Relaxed surfaces of Ag2HgSiSe4 (I-4)

Miller indices refer to the conventional cell with roughly a = 6.0 Å, c = 10.9 Å. A slab's termination, or an adsorbate's site, needn't be the most stable one. Unless it was free, the lattice is the bulk crystal's, which may come from another functional.

A (001) slab (12 Ag, 6 Hg, 24 Se and 6 Si atoms), relaxed in r2SCAN+rVV10 with the first 20 atoms held:
48
Lattice="8.4231 0 0 0 8.4231 0 0 0 31.1711" pbc="T T F"
Ag 2.106 2.106 12.79
Hg 6.317 2.106 12.79
Hg 2.106 6.317 12.79
Ag 6.317 6.317 12.79
Se 0.02 1.881 14.319
Se 4.192 2.33 14.319
Se 4.232 6.093 14.319
Se 8.403 6.542 14.319
Si 0 0 15.586
Ag 4.212 0 15.586
Ag 0 4.212 15.586
Si 4.212 4.212 15.586
Se 6.542 0.02 16.852
Se 2.33 4.232 16.852
Se 6.093 4.192 16.852
Se 1.881 8.403 16.852
Hg 2.106 2.106 18.381
Ag 6.317 2.106 18.381
Ag 2.106 6.317 18.381
Hg 6.317 6.317 18.381
Se 3.872 1.75 8.44
Se 0.34 2.462 8.44
Ag 6.317 2.106 8.476
Hg 6.317 6.317 8.452
Se 0.335 6.098 8.596
Se 3.876 6.537 8.596
Ag 8.258 0.213 9.792
Ag 4.377 3.998 9.792
Si 4.007 0.04 9.91
Si 0.205 4.171 9.91
Se 2.149 0.03 11.235
Se 2.062 4.181 11.235
Se 6.691 4.248 11.191
Se 5.944 8.387 11.191
Se 4.248 1.774 19.97
Se 8.387 2.437 19.97
Se 0.05 6.241 19.96
Se 4.161 6.394 19.96
Ag 0.721 0.186 21.193
Ag 3.49 4.026 21.193
Si 0.12 4.366 21.277
Si 4.092 8.269 21.277
Se 6.332 4.481 22.217
Se 6.303 8.154 22.217
Hg 6.317 2.106 22.714
Se 1.581 4.299 22.887
Se 2.631 8.335 22.887
Ag 6.317 6.317 23.932

A (121) slab (10 Ag, 5 Hg, 20 Se and 5 Si atoms), relaxed in r2SCAN+rVV10 with the first 13 atoms held:
40
Lattice="6.9992 0 0 0.6032 10.935 0 0 0 27.0113" pbc="T T F"
Ag 2.534 4.726 11.39
Se 4.069 9.273 11.531
Hg 1.569 8.642 12.038
Se 2.143 2.298 12.382
Si 6.999 1.622 12.686
Ag 6.034 5.537 13.334
Se 1.511 6.313 13.254
Se 7.482 10.475 13.576
Ag 5.068 9.453 13.981
Se 6 3.065 14.122
Hg 3.5 2.433 14.629
Se 4.678 7.024 14.973
Si 2.534 6.348 15.277
Se 4.585 2.907 7.124
Se 4.137 7.728 7.996
Se 2.197 0.311 8.055
Si 2.73 2.426 8.277
Hg 5.252 4.452 8.94
Ag 2.154 6.402 8.897
Se 1.326 3.986 9.032
Ag 0.689 10.899 9.524
Se 7.3 8.307 9.692
Si 5.053 7.858 9.986
Ag 3.399 0.758 10.346
Se 5.831 1.817 10.748
Se 4.973 5.782 11.034
Ag 1.631 10.031 15.924
Se 3.467 0.07 15.989
Se 2.405 4.246 16.229
Ag 6.77 3.712 16.651
Se 1.308 7.599 16.72
Se 6.521 0.961 17.167
Hg 5.588 6.464 17.326
Si 4.576 0.053 18.008
Ag 4.164 3.846 18.06
Ag 3.275 8.322 18.053
Hg 1.435 1.208 18.684
Se 6.326 4.803 19.023
Se 5.439 9.033 19.039
Se 3.715 1.603 19.521

A (213) slab (10 Ag, 5 Hg, 20 Se and 5 Si atoms), relaxed in r2SCAN+rVV10 with the first 17 atoms held:
40
Lattice="6.9992 0 0 2.5342 13.0748 0 0 0 26.4666" pbc="T T F"
Hg 7.965 9.309 11.114
Se 0.907 0.713 11.534
Ag 4.465 11.344 11.656
Se 4.074 2.51 12.019
Ag 5.431 0.304 12.197
Se 0.931 4.357 12.471
Si 1.931 2.339 12.739
Se 4.345 6.711 12.765
Hg 5.431 4.374 13.281
Se 7.907 8.853 13.701
Ag 1.931 6.409 13.823
Se 4.074 10.65 14.186
Ag 5.431 8.444 14.364
Se 7.931 12.496 14.638
Se 1.811 1.776 14.933
Si 8.93 10.478 14.906
Hg 5.431 12.513 15.448
Se 6.214 11.072 6.774
Se 9.33 12.598 7.441
Se 3.767 1.458 7.973
Ag 6.467 9.079 8.225
Ag 4.023 10.721 8.173
Si 7.213 12.437 8.297
Se 3.661 5.926 8.867
Hg 1.472 0.797 8.955
Ag 3.901 3.5 9.628
Se 6.743 7.25 9.9
Ag 1.671 5.348 10.284
Se 3.533 9.301 10.259
Si 4.517 7.222 10.531
Se 6.952 11.721 10.477
Ag 6.258 1.682 15.514
Se 5.371 4.022 15.878
Ag 2.859 3.87 16.045
Se 1.443 5.887 16.4
Se 5.552 7.787 16.919
Hg 3.024 7.866 17.055
Se 8.743 10.131 17.085
Si 6.306 5.649 17.368
Se 6.132 4.85 19.306

A (121) slab (14 Ag, 7 Hg, 28 Se and 7 Si atoms), relaxed in r2SCAN+rVV10 with the first 20 atoms held:
56
Lattice="6.9992 0 0 0.6032 10.935 0 0 0 32.1935" pbc="T T F"
Ag 6.034 5.537 13.334
Se 1.511 6.313 13.254
Se 7.482 10.475 13.576
Ag 5.068 9.453 13.981
Se 6 3.065 14.122
Hg 3.5 2.433 14.629
Se 4.678 7.024 14.973
Si 2.534 6.348 15.277
Se 3.441 0.104 15.845
Ag 1.569 10.264 15.925
Se 2.414 4.266 16.167
Ag 6.999 3.244 16.572
Se 1.535 7.791 16.713
Hg 6.034 7.159 17.22
Se 6.609 0.815 17.564
Si 4.465 0.14 17.868
Se 5.976 4.83 18.436
Ag 3.5 4.055 18.516
Se 4.948 8.993 18.759
Ag 2.534 7.97 19.164
Se 4.725 3.05 7.297
Hg 4.547 5.45 7.848
Se 2.289 0.429 7.976
Se 4.057 7.892 8.138
Si 2.807 2.551 8.326
Se 1.293 4.014 8.998
Ag 1.976 6.481 9.081
Ag 0.221 0.104 9.506
Se 7.283 8.428 9.656
Si 5.121 7.781 10.199
Ag 3.457 0.856 10.291
Se 5.854 1.921 10.662
Se 5.117 5.635 10.873
Ag 2.636 4.716 11.36
Se 4.161 9.397 11.508
Hg 1.627 8.692 11.966
Se 2.151 2.2 12.324
Si 6.931 1.625 12.611
Se 3.518 1.591 19.387
Hg 1.01 0.906 19.782
Se 2.118 5.557 20.225
Si 6.948 4.834 20.482
Ag 6.037 8.521 21.142
Se 1.48 9.507 21.178
Se 6.86 2.721 21.401
Se 5.715 6.085 21.927
Ag 4.297 2.224 22.034
Se 4.526 10.41 22.348
Hg 2.999 4.973 22.563
Ag 0.681 6.85 23.246
Si 2.582 9.51 23.204
Ag 1.586 2.378 23.273
Hg 6.443 10.662 23.865
Se 3.697 3.363 24.326
Se 2.839 7.567 24.252
Se 1.117 0.127 24.711

A (001) slab (16 Ag, 8 Hg, 32 Se and 8 Si atoms), relaxed in r2SCAN+rVV10 with the first 20 atoms held:
64
Lattice="8.4231 0 0 0 8.4231 0 0 0 36.7614" pbc="T T F"
Si 0 0 15.586
Ag 4.212 0 15.586
Ag 0 4.212 15.586
Si 4.212 4.212 15.586
Se 6.542 0.02 16.852
Se 2.33 4.232 16.852
Se 6.093 4.192 16.852
Se 1.881 8.403 16.852
Hg 2.106 2.106 18.381
Ag 6.317 2.106 18.381
Ag 2.106 6.317 18.381
Hg 6.317 6.317 18.381
Se 4.232 1.881 19.909
Se 8.403 2.33 19.909
Se 0.02 6.093 19.909
Se 4.192 6.542 19.909
Ag 0 0 21.176
Si 4.212 0 21.176
Si 0 4.212 21.176
Ag 4.212 4.212 21.176
Se 3.872 1.749 8.376
Ag 6.317 2.106 8.414
Se 0.34 2.463 8.376
Hg 6.317 6.317 8.395
Se 0.338 6.099 8.54
Se 3.874 6.535 8.54
Ag 8.272 0.216 9.733
Ag 4.363 3.995 9.733
Si 4.002 0.043 9.85
Si 0.21 4.168 9.85
Se 6.687 4.256 11.119
Se 5.947 8.379 11.119
Se 2.154 0.044 11.188
Se 2.058 4.167 11.188
Hg 6.317 2.106 12.678
Hg 2.106 6.317 12.721
Ag 6.317 6.317 12.711
Ag 2.106 2.106 12.778
Se 0.002 1.888 14.292
Se 4.21 2.324 14.292
Se 4.245 6.096 14.292
Se 8.39 6.539 14.292
Se 2.329 0.006 22.475
Se 6.102 0.006 22.462
Se 1.883 4.205 22.475
Se 6.533 4.205 22.462
Ag 6.317 6.317 23.95
Ag 2.106 2.106 23.999
Hg 6.317 2.106 24.088
Hg 2.106 6.317 24.107
Se 0.057 1.767 25.619
Se 4.154 2.445 25.619
Se 4.3 6.242 25.604
Se 8.335 6.392 25.604
Ag 4.925 0.196 26.838
Ag 7.71 4.016 26.838
Si 4.338 4.371 26.929
Si 8.297 8.264 26.929
Se 2.127 4.486 27.867
Se 2.084 8.148 27.867
Hg 2.106 2.106 28.346
Se 5.802 4.286 28.537
Se 6.833 8.348 28.537
Ag 2.106 6.317 29.59

A (213) slab (16 Ag, 8 Hg, 32 Se and 8 Si atoms), relaxed in r2SCAN+rVV10 with the first 24 atoms held:
64
Lattice="6.9992 0 0 2.5342 13.0748 0 0 0 32.9678" pbc="T T F"
Hg 5.431 4.374 13.281
Se 7.907 8.853 13.701
Ag 1.931 6.409 13.823
Se 4.074 10.65 14.186
Ag 5.431 8.444 14.364
Se 7.931 12.496 14.638
Se 1.811 1.776 14.933
Si 8.93 10.478 14.906
Hg 5.431 12.513 15.448
Se 5.372 3.918 15.868
Ag 6.396 1.474 15.99
Se 1.54 5.714 16.353
Ag 2.896 3.508 16.531
Se 5.396 7.561 16.805
Si 6.396 5.543 17.073
Se 8.81 9.915 17.1
Hg 2.896 7.578 17.615
Se 5.372 12.057 18.035
Ag 6.396 9.613 18.157
Se 6.005 0.779 18.52
Ag 2.896 11.648 18.698
Se 2.862 2.626 18.972
Si 3.862 0.608 19.24
Se 6.276 4.98 19.267
Se 6.313 11.054 6.699
Se 9.433 12.567 7.392
Se 3.897 1.443 7.973
Ag 4.121 10.689 8.099
Ag 6.561 9.056 8.156
Si 7.311 12.404 8.237
Se 3.757 5.853 8.81
Hg 1.585 0.778 8.893
Ag 4.004 3.462 9.708
Se 6.851 7.242 9.853
Se 3.673 9.296 10.216
Ag 1.766 5.31 10.255
Si 4.617 7.191 10.43
Se 6.998 11.617 10.389
Hg 8.157 9.276 11.084
Se 0.909 0.759 11.442
Ag 4.523 11.422 11.632
Se 4.16 2.392 12.06
Ag 5.467 0.092 12.157
Se 0.965 4.326 12.428
Si 1.993 2.303 12.735
Se 4.357 6.706 12.653
Ag 3.757 5.358 19.696
Hg 7.364 2.545 20.029
Se 2.334 7.497 20.207
Se 5.842 8.631 20.604
Hg 7.211 10.697 21.216
Se 2.845 10.933 21.302
Se 3.936 0.133 21.484
Ag 7.195 6.458 21.525
Si 3.706 8.796 21.532
Ag 1.406 0.163 22.024
Se 3.114 4.083 21.99
Se 6.983 2.215 22.636
Hg 4.74 5.702 23.25
Si 1.503 3.74 23.613
Se 3.692 8.139 23.635
Ag 4.571 2.466 23.686
Se 7.276 5.682 23.982
Se 2.581 2.881 25.334
